Relaxed structures: P42/mnm CoF2(100) on P63/m Si3N4(10-10)

3 cells of CoF2(100) on 2 of Si3N4(10-10), with [01-1] along [0001]; the film is strained by +3.6% and −3.7% in the plane and +0.2% along its normal. The learned potential PET-MAD placed the film on the substrate, for up to three pairs of terminations. DFT then relaxed up to 6 Å on each side of the interface, with the rest of the substrate held and the rest of the film rigid, and the same atoms of each slab alone.

The strained slab of P42/mnm CoF2(100) alone (24 Co and 48 F atoms), relaxed in r2SCAN+rVV10:
72
Lattice="5.8054 0 0 0 7.5971 0 0 0 32" pbc="T T F"
F 2.265 0.575 6.845
F 4.198 3.107 6.846
F 0.326 5.641 6.847
Co 3.717 1.494 7.799
Co 5.652 4.027 7.799
Co 1.781 6.559 7.799
F 5.582 2.171 8.67
F 1.713 4.702 8.668
F 3.648 7.235 8.669
F 2.635 2.199 9.318
F 4.569 4.732 9.317
F 0.698 7.265 9.317
Co 0.882 1.498 10.184
Co 2.817 4.03 10.183
Co 4.752 6.562 10.183
F 4.955 0.776 11.071
F 1.085 3.309 11.072
F 3.02 5.841 11.071
F 2.051 0.77 11.627
F 3.986 3.303 11.627
F 0.116 5.834 11.627
Co 3.777 1.502 12.52
Co 5.712 4.034 12.52
Co 1.842 6.566 12.52
F 5.486 2.257 13.439
F 1.616 4.789 13.439
F 3.551 7.321 13.439
F 2.585 2.255 13.922
F 4.52 4.787 13.922
F 0.65 7.319 13.922
Co 0.874 1.5 14.84
Co 2.809 4.033 14.84
Co 4.744 6.565 14.84
F 4.97 0.745 15.759
F 1.1 3.277 15.759
F 3.035 5.809 15.759
F 2.067 0.747 16.242
F 4.002 3.28 16.242
F 0.132 5.812 16.242
Co 3.777 1.502 17.16
Co 5.712 4.034 17.16
Co 1.842 6.566 17.16
F 5.486 2.257 18.08
F 1.616 4.789 18.08
F 3.551 7.321 18.08
F 2.585 2.255 18.563
F 4.52 4.787 18.563
F 0.65 7.319 18.563
Co 0.874 1.5 19.481
Co 2.809 4.033 19.481
Co 4.744 6.565 19.481
F 4.947 0.766 20.378
F 1.077 3.298 20.378
F 3.012 5.83 20.378
F 2.044 0.772 20.93
F 3.979 3.305 20.93
F 0.109 5.837 20.93
Co 3.78 1.497 21.825
Co 5.715 4.029 21.825
Co 1.845 6.562 21.825
F 5.539 2.2 22.693
F 1.669 4.732 22.693
F 3.604 7.264 22.693
F 2.712 2.193 23.345
F 4.647 4.726 23.345
F 0.777 7.258 23.345
Co 0.805 1.487 24.209
Co 2.74 4.019 24.209
Co 4.675 6.552 24.209
F 5.161 0.543 25.156
F 1.29 3.075 25.156
F 3.226 5.608 25.156
